Relaxed surfaces of Sc6SbSe3 (P21/m)

Miller indices refer to the conventional cell with roughly a = 11.2 Å, b = 3.9 Å, c = 11.5 Å, beta = 115.9°. A slab's termination, or an adsorbate's site, needn't be the most stable one. Unless it was free, the lattice is the bulk crystal's, which may come from another functional.

A (100) slab (4 Sb, 24 Sc and 12 Se atoms), relaxed in r2SCAN:
40
Lattice="3.8462 0 0 0 11.4364 0 0 0 34.6529" pbc="T T F"
Se 0.962 5.131 7.363
Sc 0.962 2.598 7.588
Sc 0.962 7.194 8.915
Se 2.885 1.959 9.187
Sc 2.885 4.675 9.3
Sc 2.885 11.098 10.436
Se 0.962 9.287 10.522
Sc 0.962 2.349 11.092
Sb 0.962 5.442 11.409
Sc 2.885 7.669 11.595
Sb 2.885 1.121 13.007
Sc 0.962 10.327 13.023
Sc 2.885 4.13 13.154
Se 2.885 8.745 14.088
Sc 0.962 6.875 14.35
Se 0.962 4.331 14.955
Sc 0.962 1.758 15.089
Sc 2.885 10.654 15.981
Sc 2.885 4.508 16.725
Se 2.885 1.767 17.024
Se 0.962 9.669 17.629
Sc 0.962 6.928 17.928
Sc 0.962 0.783 18.672
Sc 2.885 9.679 19.564
Se 2.885 7.105 19.697
Sc 2.885 4.562 20.303
Se 0.962 2.692 20.565
Sc 0.962 7.307 21.499
Sc 2.885 1.11 21.63
Sb 0.962 10.315 21.646
Sc 0.962 3.767 23.058
Sb 2.885 5.995 23.243
Sc 2.885 9.088 23.561
Se 2.885 2.149 24.131
Sc 0.962 0.338 24.217
Sc 0.962 6.761 25.353
Se 0.962 9.478 25.466
Sc 2.885 4.242 25.738
Sc 2.885 8.839 27.065
Se 2.885 6.305 27.29

A (112) slab (8 Sb, 48 Sc and 24 Se atoms), relaxed in r2SCAN with the first 34 atoms held:
80
Lattice="11.9317 0 0 -2.2266 13.6017 0 0 0 26.0768" pbc="T T F"
Sb 4.149 3.229 11.185
Sc 5.753 5.663 11.324
Sc 4.506 0.353 11.548
Se 1.409 11.392 11.629
Sc -1.002 12.568 11.559
Se 9.228 10.452 11.652
Sc 1.486 2.259 11.834
Sc 7.192 2.518 11.94
Sc 1.273 8.706 11.933
Sc 6.979 8.965 12.04
Se 11.169 0.771 12.222
Se 4.83 13.433 12.245
Sc 3.959 10.871 12.326
Sc 7.241 12.257 12.315
Sc 2.712 5.56 12.55
Sb 4.316 7.995 12.688
Sc 8.924 5.912 12.964
Se 0.471 4.271 13.113
Se 6.754 4.574 13.518
Sc 10.233 2.934 13.667
Sb 2.909 0.851 13.942
Sc 4.514 3.285 14.081
Sc 9.69 10.19 14.316
Sc 1.04 11.576 14.305
Se 7.988 8.074 14.409
Se 0.169 9.014 14.386
Sc -1.981 13.483 14.591
Sc 5.952 0.14 14.697
Sc 0.034 6.328 14.69
Sc 5.74 6.586 14.797
Se 3.59 11.055 15.002
Se 7.702 11.995 14.979
Sc 2.719 8.493 15.083
Sc 6.001 9.879 15.071
Se 9.629 9.122 8.15
Sb 5.543 5.656 8.262
Sc 7.16 8.062 8.619
Sc 0.491 8.189 8.59
Se 4.975 0.044 8.744
Se -1.723 12.935 8.762
Sc 5.739 2.737 8.928
Sc 2.508 1.086 9.084
Se 8.291 2.07 9.148
Sc 2.91 4.548 9.073
Se 0.624 3.069 9.276
Sc 2.637 10.887 9.264
Sc 8.255 11.226 9.331
Sb 5.531 10.312 9.541
Sc -0.432 10.661 9.486
Sc 10.719 1.131 9.725
Sc 8.498 4.655 9.732
Sc 5.246 13.214 9.681
Sc 3.934 7.859 9.79
Se 1.705 6.569 10.248
Sc 10.157 8.048 10.633
Sc -0.397 5.142 10.836
Se 7.902 6.934 10.797
Sc 1.532 3.177 15.342
Sb 3.089 5.629 15.389
Se 11.215 1.884 15.845
Sc 7.672 3.751 15.774
Sc 8.974 0.739 16.45
Se 5.788 2.102 16.538
Sc 3.414 0.969 16.772
Sc 10.658 4.188 16.891
Sc 8.459 7.721 16.906
Sc -0.212 9.213 16.947
Sb -0.497 12.108 17.052
Sc 2.354 11.408 17.241
Se 6.644 5.77 17.341
Sc 8.622 11.238 17.321
Sc 4.432 4.214 17.413
Se -1.045 6.762 17.506
Sc 4.75 7.699 17.529
Sc 1.509 6.05 17.665
Se 6.657 9.534 17.787
Se 2.294 8.747 17.901
Sc 0.261 0.815 17.999
Sb 1.865 3.168 18.371
Se 7.705 13.334 18.697

A (310) slab (10 Sb, 60 Sc and 30 Se atoms), relaxed in r2SCAN with the first 34 atoms held:
100
Lattice="11.4364 0 0 4.9101 15.3819 0 0 0 27.3906" pbc="T T F"
Sc 9.686 2.192 11.391
Sc 11.88 15.009 11.392
Sc 11.782 9.796 11.49
Sc 4.089 12.29 11.569
Se 14.634 14.856 11.566
Se 2.689 4.366 11.833
Sc 12.541 6.509 12.31
Sc 3.806 8.873 12.537
Se 13.657 11.016 13.014
Se 1.712 0.526 13.281
Sc 12.257 3.092 13.278
Sc 4.564 5.586 13.358
Sc 4.467 0.373 13.455
Se 9.251 13.15 13.502
Sc 6.661 13.19 13.456
Sb 10.344 7.895 13.646
Sc 9.055 10.513 13.585
Sb 6.002 10.372 13.744
Sc 7.292 7.754 13.806
Sc 6.97 2.513 13.936
Se 7.095 5.117 13.889
Sc 9.686 5.077 13.934
Sc 11.782 12.681 14.033
Se 9.724 2.359 14.11
Sc 15.526 15.175 14.112
Se 2.689 7.251 14.377
Sc 12.541 9.394 14.854
Sc 3.806 11.758 15.08
Se 13.657 13.901 15.557
Se 1.712 3.411 15.824
Sc 12.257 5.977 15.821
Sc 4.564 8.471 15.901
Sc 1.751 0.693 16
Sc 4.467 3.258 15.998
Se 2.105 5.171 7.942
Sc 4.016 3.284 8.005
Sb 6.372 4.826 8.026
Se 9.544 7.556 8.032
Se 6.536 10.147 8.045
Sb 10.219 2.105 8.418
Se 12.037 14.94 8.383
Sc 9.204 4.875 8.491
Sc 6.945 7.541 8.47
Sc 9.283 10.185 8.54
Sc 5.698 12.599 8.589
Sc 7.236 2.156 8.743
Se 14.551 12.069 8.787
Sc 14.579 14.767 8.92
Sc 9.57 15.27 9.129
Se 2.58 1.461 9.189
Sc 11.848 6.892 9.16
Sc 11.899 12.45 9.208
Sc 4.158 9.666 9.334
Sc 12.488 3.552 9.786
Sc 3.904 5.818 9.92
Se 13.742 8.104 10.456
Sc 0.787 0.218 10.706
Sc 9.096 7.624 10.916
Sc 6.682 10.334 10.907
Se 6.691 13.088 10.857
Sc 4.485 2.602 11.03
Sc 9.407 12.805 10.959
Sc 7.272 4.891 11.095
Sb 10.35 5.026 11.086
Se 9.254 10.228 11.053
Sb 6.001 7.49 11.158
Se 7.093 2.273 11.343
Se 4.343 0.612 16.047
Sb 10.345 10.777 16.233
Se 7.093 8.039 16.338
Sb 5.996 13.241 16.305
Sc 9.075 13.376 16.295
Sc 6.951 0.283 16.361
Sc 6.94 5.462 16.432
Se 9.655 5.179 16.534
Sc 9.665 7.933 16.483
Sc 7.251 10.643 16.475
Sc 10.65 2.667 16.684
Se 14.041 10.163 16.935
Sc 12.443 12.449 17.471
Sc 15.295 14.715 17.605
Sc 12.189 8.601 18.056
Se 8.857 1.424 18.201
Sc 4.447 5.817 18.183
Sc 4.499 11.376 18.231
Sc 6.776 2.997 18.262
Sc 1.768 3.5 18.47
Sc 4.2 0.729 18.647
Se 13.231 6.198 18.603
Sc 10.649 5.668 18.802
Sc 7.063 8.082 18.851
Sc 9.402 10.726 18.921
Sc 7.143 13.392 18.899
Sb 1.217 0.78 18.972
Se 4.31 3.328 19.008
Se 9.811 8.12 19.346
Se 6.802 10.711 19.359
Se 14.241 13.096 19.448
Sb 9.975 13.441 19.364
Sc 12.331 14.983 19.385

A (211) slab (8 Sb, 48 Sc and 24 Se atoms), relaxed in r2SCAN with the first 36 atoms held:
80
Lattice="12.0659 0 0 2.2019 13.4869 0 0 0 26.2593" pbc="T T F"
Sc 10.341 12.351 11.022
Sc 0.74 4.14 11.2
Se 7.645 1.413 11.273
Sb 5.383 6.28 11.407
Sc 7.218 4.013 11.509
Sc 5.394 9.183 11.574
Sc 1.084 0.632 11.718
Se 4.744 11.827 11.673
Sc 2.343 10.461 11.792
Se 12.951 12.753 11.837
Sc 10.1 1.91 11.935
Sc 8.276 7.08 12.001
Sb 10.111 4.813 12.103
Se 7.849 9.68 12.237
Sc 2.688 6.953 12.309
Sc 7.355 12.229 12.488
Se 12.638 8.617 12.608
Sc 4.02 3.811 12.949
Sc 10.248 9.676 13.31
Se 1.629 4.87 13.652
Sc 6.913 1.258 13.772
Sc 11.58 6.534 13.95
Se 6.419 3.807 14.023
Sb 4.157 8.674 14.156
Sc 5.992 6.407 14.258
Sc 4.168 11.577 14.324
Se 1.317 0.734 14.423
Sc 11.924 3.026 14.467
Sc 13.183 12.855 14.542
Se 9.523 1.66 14.586
Sc 8.874 4.304 14.685
Sc 7.05 9.474 14.75
Sb 8.885 7.206 14.853
Se 6.623 12.074 14.986
Sc 13.527 9.347 15.059
Sc 3.927 1.136 15.237
Se 3.957 0.068 8.022
Se 11.094 12.719 8.122
Sc 8.499 12.409 8.427
Sb 6.567 3.835 8.493
Sc 1.813 1.399 8.683
Sc 8.417 1.705 8.816
Se 5.864 9.327 8.788
Sc 6.658 6.737 8.948
Sc 11.387 10.248 8.867
Se 2.057 10.422 8.924
Sb 11.236 2.47 9.089
Se 9.28 7.328 9.064
Sc 4.484 11.675 9.117
Sc 13.493 13.025 9.227
Sc 9.389 4.714 9.343
Sc 3.462 8.148 9.374
Sc 3.962 4.667 9.633
Se 1.658 6.19 9.737
Sc 8.484 9.709 9.789
Sc 5.246 1.458 10.136
Sc 11.396 7.299 10.748
Se 2.846 2.529 10.826
Se 11.422 10.958 15.433
Sc 2.872 6.188 15.511
Sc 9.022 12.029 16.123
Sc 5.784 3.778 16.471
Se 12.609 7.297 16.522
Sc 10.306 8.82 16.627
Sc 10.806 5.339 16.885
Sc 4.879 8.773 16.917
Sc 0.775 0.462 17.032
Sc 9.784 1.812 17.142
Se 4.988 6.159 17.195
Sb 3.032 11.017 17.17
Se 12.21 3.064 17.335
Sc 7.609 6.75 17.311
Sc 2.881 3.239 17.392
Sc 5.851 11.782 17.443
Se 8.404 4.16 17.471
Sc 12.454 12.088 17.577
Sc 5.768 1.078 17.832
Sb 7.7 9.652 17.766
Se 3.174 0.768 18.137
Se 10.311 13.419 18.237

A (112) slab (8 Sb, 48 Sc and 24 Se atoms), relaxed in r2SCAN with the first 36 atoms held:
80
Lattice="11.9317 0 0 -2.2266 13.6017 0 0 0 26.6306" pbc="T T F"
Sb 4.149 3.229 11.185
Sc 5.753 5.663 11.324
Sc 4.506 0.353 11.548
Se 1.409 11.392 11.629
Sc -1.002 12.568 11.559
Se 9.228 10.452 11.652
Sc 1.486 2.259 11.834
Sc 7.192 2.518 11.94
Sc 1.273 8.706 11.933
Sc 6.979 8.965 12.04
Se 11.169 0.771 12.222
Se 4.83 13.433 12.245
Sc 3.959 10.871 12.326
Sc 7.241 12.257 12.315
Sc 2.712 5.56 12.55
Sb 4.316 7.995 12.688
Sc 8.924 5.912 12.964
Se 0.471 4.271 13.113
Se 6.754 4.574 13.518
Sc 10.233 2.934 13.667
Sb 2.909 0.851 13.942
Sc 4.514 3.285 14.081
Sc 9.69 10.19 14.316
Sc 1.04 11.576 14.305
Se 7.988 8.074 14.409
Se 0.169 9.014 14.386
Sc -1.981 13.483 14.591
Sc 5.952 0.14 14.697
Sc 0.034 6.328 14.69
Sc 5.74 6.586 14.797
Se 3.59 11.055 15.002
Se 7.702 11.995 14.979
Sc 2.719 8.493 15.083
Sc 6.001 9.879 15.071
Sc 1.472 3.182 15.307
Sb 3.076 5.616 15.445
Se 9.518 9.091 8.133
Sb 5.396 5.738 8.269
Sc 7.089 8.056 8.64
Se 5.047 0.225 8.706
Se -1.575 12.784 8.814
Sc 5.811 2.856 8.963
Sc 2.528 1.067 9.094
Se 8.358 2.088 9.159
Se 0.65 3.01 9.235
Sc 2.826 4.658 9.191
Sc -0.252 10.383 9.295
Sc 2.725 11.226 9.286
Sc 8.27 11.221 9.336
Sb 5.519 10.312 9.562
Sc 10.781 1.02 9.696
Sc 5.287 13.241 9.688
Sc 8.534 4.647 9.788
Sc 3.799 7.885 9.83
Se 1.427 6.704 10.121
Sc 10.262 7.976 10.517
Sc -0.414 4.972 10.824
Se 7.931 6.949 10.797
Se 11.226 1.896 15.834
Sc 7.639 3.873 15.807
Sc 8.896 0.869 16.113
Se 5.798 2.142 16.51
Sc 3.426 0.961 16.801
Sc 10.623 4.198 16.843
Sc 8.376 7.826 16.934
Sc -0.289 9.206 16.942
Sb -0.521 12.135 17.069
Sc 2.274 11.222 17.345
Sc 8.66 11.226 17.294
Sc 5.251 12.065 17.336
Sc 4.399 4.187 17.44
Se 6.576 5.836 17.395
Se 10.799 6.758 17.472
Sc 4.698 7.778 17.537
Sc 1.414 5.99 17.668
Se 6.573 9.663 17.817
Se 2.178 8.621 17.924
Sc 0.136 0.79 17.991
Sb 1.829 3.107 18.362
Se 7.412 13.356 18.498

A (210) slab (8 Sb, 48 Sc and 24 Se atoms), relaxed in r2SCAN with the first 30 atoms held:
80
Lattice="11.4364 0 0 4.9101 12.7529 0 0 0 27.0112" pbc="T T F"
Sc 9.686 0.034 11.397
Se 7.095 0.082 11.361
Sb 10.344 2.853 11.677
Se 13.657 6.037 11.68
Sc 7.292 2.683 11.805
Sc 9.055 5.43 12.139
Se 2.689 2.076 12.264
Sb 6.002 5.26 12.267
Sc 6.661 8.079 12.547
Se 9.251 8.031 12.583
Se 6.622 10.777 12.917
Sc 11.782 7.466 13.01
Sc 9.377 10.592 13.057
Sc 12.541 4.081 13.159
Sc 0.821 0.54 13.426
Sc 4.089 9.893 13.585
Sc 3.806 6.352 13.852
Sc 4.564 2.967 14.001
Sc 11.88 12.594 13.954
Se 14.634 12.408 14.094
Se 7.095 2.402 14.428
Sc 9.686 2.354 14.465
Sb 10.344 5.173 14.744
Se 13.657 8.357 14.747
Sc 7.292 5.003 14.873
Sc 9.055 7.75 15.206
Se 2.689 4.396 15.332
Sb 6.002 7.58 15.335
Sc 6.661 10.399 15.614
Se 9.251 10.351 15.651
Se 11.917 10.795 7.812
Se 14.401 7.752 7.929
Sc 4.115 5.338 8.008
Sc 4.014 1.719 8.363
Sc 11.764 8.216 8.391
Sb 10.19 0.423 8.481
Sb 6.327 3.336 8.477
Sc 14.367 10.396 8.476
Se 2.127 3.656 8.575
Sc 9.506 11.056 8.714
Sc 7.178 0.516 8.779
Se 9.588 5.913 8.984
Sc 9.221 3.17 9.067
Se 7.392 12.493 9.112
Sc 6.899 5.89 9.606
Se 6.578 8.533 9.744
Sc 1.025 1.719 10.094
Sc 9.286 8.313 10.109
Sc 11.809 5.065 10.16
Sc 4.138 7.52 10.472
Sc 5.674 10.978 10.477
Sc 3.919 3.905 10.747
Sc 11.846 10.291 10.712
Se 14.581 10.051 11.065
Sc 4.481 0.477 11.159
Se 1.766 0.382 15.946
Sc 11.866 9.956 15.852
Sc 4.501 0.142 16.299
Sc 12.428 6.528 16.265
Sc 12.209 2.912 16.54
Sc 15.583 12.208 16.535
Sc 7.061 2.12 16.902
Sc 4.537 5.368 16.851
Sc 3.885 8.714 16.917
Se 9.769 1.9 17.267
Sc 9.448 4.543 17.405
Sc 7.125 7.262 17.944
Se 13.864 10.693 17.899
Se 6.758 4.52 18.027
Sc 9.169 9.917 18.233
Sc 11.751 12.13 18.297
Se 2.783 6.777 18.437
Sc 1.98 0.037 18.536
Sb 10.02 7.097 18.534
Sb 6.157 10.01 18.53
Sc 4.583 2.217 18.62
Sc 12.332 8.714 18.648
Sc 12.232 5.095 19.003
Se 1.945 2.681 19.082
Se 9.34 12.391 19.199

A (001) slab (2 Sb, 12 Sc and 6 Se atoms), relaxed in r2SCAN with the first 6 atoms held:
20
Lattice="3.8462 0 0 0 11.2948 0 0 0 24.9415" pbc="T T F"
Sc 0.962 3.505 11.573
Sc 2.885 9.412 12.109
Se 2.885 5.142 12.224
Se 0.962 11.124 12.718
Sc 0.962 6.854 12.832
Sc 2.885 1.467 13.369
Se 2.885 0.529 7.985
Sc 2.885 9.376 8.482
Se 0.962 4.567 8.852
Sc 2.885 2.78 9.135
Sc 2.885 6.17 9.85
Sc 0.962 0.226 10.068
Sb 0.962 8.313 10.225
Sb 2.885 7.954 14.717
Sc 2.885 4.746 14.874
Sc 0.962 10.097 15.092
Sc 0.962 2.191 15.807
Se 2.885 0.405 16.089
Sc 0.962 6.89 16.46
Se 0.962 4.443 16.957

A (30-1) slab (6 Sb, 36 Sc and 18 Se atoms), relaxed in r2SCAN with the first 20 atoms held:
60
Lattice="3.8462 0 0 0 31.1092 0 0 0 25.5687" pbc="T T F"
Sc 2.885 21.299 11.189
Sc 0.962 23.997 11.255
Sc 0.962 5.553 11.556
Sc 0.962 17.222 11.822
Sc 0.962 1.706 12.015
Se 0.962 26.465 12.045
Sc 0.962 29.089 12.203
Se 0.962 19.901 12.503
Se 2.885 30.971 12.497
Sb 2.885 3.754 12.814
Sb 0.962 8.369 12.755
Se 0.962 12.26 13.071
Se 2.885 23.331 13.065
Sc 2.885 14.143 13.366
Se 2.885 16.766 13.524
Sc 2.885 10.417 13.554
Sc 2.885 26.009 13.746
Sc 2.885 6.569 14.013
Sc 2.885 19.234 14.314
Sc 0.962 21.932 14.379
Se 0.962 15.983 7.689
Sc 0.962 13.369 7.824
Sc 0.962 26.031 7.992
Sc 0.962 6.495 8.147
Sc 2.885 10.88 8.073
Se 2.885 20.159 8.475
Sc 0.962 21.978 8.612
Se 0.962 9.058 8.681
Sc 0.962 18.341 8.914
Sb 2.885 24.127 9.018
Sb 0.962 28.741 9.086
Se 0.962 1.526 9.249
Sc 2.885 15.779 9.593
Se 2.885 5.892 9.741
Se 2.885 13.074 9.749
Sc 2.885 3.26 9.84
Sc 2.885 30.789 9.822
Sc 2.885 26.896 10.273
Sc 2.885 8.41 10.542
Sc 0.962 11.163 10.618
Sc 2.885 0.96 14.951
Sc 0.962 3.712 15.027
Sc 0.962 16.336 15.295
Sc 0.962 8.862 15.729
Sc 0.962 12.442 15.747
Se 0.962 6.23 15.828
Se 0.962 30.157 15.82
Sc 0.962 27.452 15.976
Se 2.885 10.596 16.319
Sb 2.885 14.491 16.482
Sb 0.962 19.104 16.551
Sc 2.885 24.891 16.655
Se 2.885 3.065 16.887
Sc 2.885 21.253 16.957
Se 0.962 23.072 17.093
Sc 2.885 5.627 17.422
Sc 0.962 1.242 17.496
Sc 2.885 17.2 17.577
Sc 2.885 29.863 17.745
Se 2.885 27.249 17.88
